Relaxed surfaces of LiTl2CoCl6 (Fm-3m)

Miller indices refer to the conventional cell with roughly a = 9.5 Å. A slab's termination, or an adsorbate's site, needn't be the most stable one. Unless it was free, the lattice is the bulk crystal's, which may come from another functional.

A (111) slab (36 Cl, 6 Co, 6 Li and 12 Tl atoms), relaxed in r2SCAN+rVV10 with the first 22 atoms held:
60
Lattice="6.7819 0 0 0 11.7466 0 0 0 31.0122" pbc="T T F"
Li 0 3.916 12.737
Li 3.391 9.789 12.737
Tl 3.391 1.958 14.122
Tl 0 7.831 14.122
Cl 0 1.844 14.202
Cl 1.794 4.951 14.202
Cl 4.988 4.951 14.202
Cl 3.391 7.717 14.202
Cl 1.597 10.825 14.202
Cl 5.185 10.825 14.202
Co 0 0 15.506
Co 3.391 5.873 15.506
Cl 1.597 0.922 16.81
Cl 5.185 0.922 16.81
Cl 3.391 4.029 16.81
Cl 1.794 6.795 16.81
Cl 4.988 6.795 16.81
Cl 0 9.902 16.81
Tl 0 3.916 16.89
Tl 3.391 9.789 16.89
Li 3.391 1.958 18.275
Li 0 7.831 18.275
Cl 1.852 1.185 8.492
Cl 4.93 1.185 8.492
Cl 0 9.505 8.461
Cl 1.591 6.842 8.73
Cl 5.191 6.842 8.73
Tl 3.391 9.536 8.73
Li 0 11.719 8.67
Cl 3.391 3.886 8.795
Tl 0 4.035 8.786
Co 3.391 1.983 9.922
Co 0 7.802 9.94
Cl 3.391 0.031 11.134
Tl 3.391 5.87 11.239
Cl 1.599 8.827 11.237
Cl 5.183 8.827 11.237
Cl 1.778 2.793 11.31
Cl 5.004 2.793 11.31
Cl 0 6.027 11.358
Tl 0 11.741 11.635
Tl 0 0.006 19.377
Cl 0 5.72 19.654
Cl 1.778 8.953 19.703
Cl 5.004 8.953 19.703
Cl 1.599 2.92 19.775
Cl 5.183 2.92 19.775
Tl 3.391 5.876 19.773
Cl 3.391 11.715 19.878
Co 0 3.945 21.072
Co 3.391 9.763 21.09
Tl 0 7.712 22.226
Cl 3.391 7.86 22.218
Li 0 0.028 22.342
Tl 3.391 2.21 22.282
Cl 1.591 4.905 22.282
Cl 5.191 4.905 22.282
Cl 1.852 10.561 22.52
Cl 4.93 10.561 22.52
Cl 0 2.242 22.551

A (210) slab (30 Cl, 5 Co, 5 Li and 10 Tl atoms), relaxed in r2SCAN+rVV10 with the first 16 atoms held:
50
Lattice="9.5911 0 0 -4.7955 10.7231 0 0 0 25.2476" pbc="T T F"
Cl 0 7.444 10.604
Cl 4.796 4.165 11.489
Cl 0 4.414 11.614
Tl -2.398 9.651 11.551
Tl 2.398 9.651 11.551
Cl 4.796 1.135 12.499
Cl -2.259 6.434 12.624
Co 0 6.434 12.624
Cl 2.259 6.434 12.624
Li 4.796 6.434 12.624
Cl 0 1.01 12.748
Cl 0 8.454 13.634
Tl 2.398 3.217 13.696
Tl 7.193 3.217 13.696
Cl 4.796 8.703 13.758
Cl 0 5.424 14.644
Cl -0.253 6.721 7.371
Cl -2.732 9.745 7.519
Tl 7.142 1.393 7.612
Cl 0.118 3.038 7.902
Cl 2.906 8.375 8.063
Co 4.928 8.981 8.231
Cl 4.801 3.147 8.446
Li -0.695 8.629 8.447
Li 1.596 1.388 8.498
Tl 1.957 5.233 9.156
Tl -1.93 5.07 9.282
Cl 4.894 0.072 9.453
Cl 4.626 10.631 9.504
Cl 5.582 7.47 9.558
Cl 2.562 2.103 10.497
Co 4.813 2.13 10.476
Cl 7.058 2.14 10.512
Cl 7.328 0.005 14.735
Cl 2.233 0.042 14.751
Co 9.574 0.015 14.772
Cl 4.965 2.237 15.743
Cl 4.009 5.398 15.689
Cl -0.099 2.072 15.795
Tl 1.93 7.797 15.966
Tl -1.957 7.635 16.091
Li 3.199 0.757 16.75
Li 0.695 4.239 16.8
Cl 4.79 9.721 16.801
Co 4.663 3.887 17.016
Cl 6.685 4.493 17.185
Cl -0.118 9.83 17.346
Tl 7.244 0.752 17.635
Cl 2.732 3.123 17.729
Cl 0.253 6.146 17.877

A (111) slab (48 Cl, 8 Co, 8 Li and 16 Tl atoms), relaxed in r2SCAN+rVV10 with the first 22 atoms held:
80
Lattice="6.7819 0 0 0 11.7466 0 0 0 36.5496" pbc="T T F"
Co 0 0 15.506
Co 3.391 5.873 15.506
Cl 1.597 0.922 16.81
Cl 5.185 0.922 16.81
Cl 3.391 4.029 16.81
Cl 1.794 6.795 16.81
Cl 4.988 6.795 16.81
Cl 0 9.902 16.81
Tl 0 3.916 16.89
Tl 3.391 9.789 16.89
Li 3.391 1.958 18.275
Li 0 7.831 18.275
Tl 0 0 19.659
Cl 1.597 2.993 19.739
Cl 5.185 2.993 19.739
Cl 0 5.76 19.739
Tl 3.391 5.873 19.659
Cl 1.794 8.867 19.739
Cl 4.988 8.867 19.739
Cl 3.391 11.633 19.739
Co 0 3.916 21.044
Co 3.391 9.789 21.044
Cl 0 9.493 8.403
Cl 1.848 1.154 8.483
Cl 4.933 1.154 8.483
Cl 3.391 3.865 8.742
Tl 0 4.014 8.729
Cl 1.591 6.83 8.683
Cl 5.191 6.83 8.683
Tl 3.391 9.554 8.68
Li 0 11.693 8.796
Co 3.391 1.974 9.896
Co 0 7.798 9.885
Cl 3.391 0.043 11.136
Tl 3.391 5.857 11.183
Cl 1.593 8.83 11.182
Cl 5.189 8.83 11.182
Cl 1.777 2.809 11.275
Cl 5.005 2.809 11.275
Cl 0 6.032 11.32
Tl 0 0.019 11.709
Li 0 3.978 12.644
Li 3.391 9.713 12.61
Tl 3.391 2.01 14.086
Tl 0 7.785 14.105
Cl 0 1.851 14.211
Cl 1.792 4.942 14.211
Cl 4.99 4.942 14.211
Cl 3.391 7.721 14.201
Cl 1.601 10.832 14.197
Cl 5.181 10.832 14.197
Cl 0 2.068 22.349
Cl 1.599 4.847 22.339
Cl 5.182 4.847 22.339
Cl 3.391 7.938 22.339
Tl 3.391 2.004 22.445
Cl 1.79 10.704 22.352
Cl 4.992 10.704 22.352
Tl 0 7.779 22.463
Li 0 0.076 23.94
Li 3.391 5.811 23.906
Tl 3.391 9.77 24.84
Cl 3.391 3.757 25.23
Cl 1.614 6.98 25.275
Cl 5.168 6.98 25.275
Cl 1.798 0.959 25.368
Cl 4.984 0.959 25.368
Tl 0 3.932 25.367
Cl 0 9.746 25.414
Co 3.391 1.99 26.665
Co 0 7.814 26.654
Tl 3.391 5.775 27.82
Cl 0 5.924 27.808
Li 3.391 9.843 27.754
Tl 0 0.235 27.869
Cl 1.8 2.959 27.866
Cl 4.982 2.959 27.866
Cl 3.391 0.296 28.146
Cl 1.542 8.635 28.067
Cl 5.239 8.635 28.067

A (210) slab (48 Cl, 8 Co, 8 Li and 16 Tl atoms), relaxed in r2SCAN+rVV10 with the first 26 atoms held:
80
Lattice="9.5911 0 0 -4.7955 10.7231 0 0 0 31.6815" pbc="T T F"
Cl 0 1.01 12.748
Cl 0 8.454 13.634
Tl 2.398 3.217 13.696
Tl 7.193 3.217 13.696
Cl 4.796 8.703 13.758
Cl 0 5.424 14.644
Co 0 0 14.768
Cl 2.259 0 14.768
Li 4.796 0 14.768
Cl 7.332 0 14.768
Cl 4.796 5.299 14.893
Cl 0 2.02 15.779
Tl -2.398 7.506 15.841
Tl 2.398 7.506 15.841
Cl 4.796 2.269 15.903
Cl 4.796 9.713 16.789
Li 0 4.289 16.913
Cl 2.537 4.289 16.913
Co 4.796 4.289 16.913
Cl 7.054 4.289 16.913
Cl 0 9.589 17.037
Cl 4.796 6.309 17.923
Tl 2.398 1.072 17.985
Tl 7.193 1.072 17.985
Cl 0 6.558 18.048
Cl 4.796 3.279 18.933
Cl -2.807 10.035 7.254
Cl -0.276 6.775 7.399
Tl 7.136 1.187 7.614
Cl 0.001 3.046 7.865
Co 5.015 9.091 8.137
Cl 3.048 8.306 8.171
Cl 4.803 3.017 8.351
Li 1.518 1.439 8.479
Li -1.162 8.538 8.483
Tl 1.896 5.299 9.086
Tl -1.942 4.982 9.258
Cl 6.044 7.628 9.268
Cl 4.818 0.015 9.483
Cl 4.713 10.585 9.591
Cl 2.553 2.125 10.446
Co 4.795 2.107 10.394
Cl 7.043 2.081 10.448
Cl 0.029 7.443 10.614
Cl 4.812 4.195 11.305
Cl 0.016 4.436 11.601
Tl 2.269 9.682 11.674
Tl -2.354 9.776 11.792
Cl 4.791 1.178 12.506
Co 0.003 6.432 12.597
Cl -2.27 6.452 12.579
Cl 2.284 6.45 12.582
Li 4.801 6.175 12.688
Li 4.79 8.837 18.994
Cl -2.284 8.562 19.1
Co -0.003 8.581 19.085
Cl 2.27 8.56 19.102
Cl 0.005 3.111 19.175
Tl 2.354 5.236 19.889
Tl -2.269 5.331 20.007
Cl -0.016 10.576 20.08
Cl -0.016 0.094 20.377
Cl -0.029 7.569 21.067
Cl 2.242 2.164 21.236
Cl 7.344 2.209 21.233
Co 0.001 2.182 21.287
Cl 4.878 4.428 22.09
Cl -0.023 4.275 22.199
Cl 3.547 7.384 22.413
Tl 1.942 10.031 22.423
Tl -1.896 9.713 22.595
Li 3.277 2.85 23.202
Li 1.162 6.474 23.198
Cl -0.007 1.272 23.33
Co 4.576 5.921 23.544
Cl 6.543 6.707 23.511
Cl 4.795 1.243 23.816
Tl 7.251 3.103 24.067
Cl 0.276 8.237 24.283
Cl 2.807 4.977 24.428
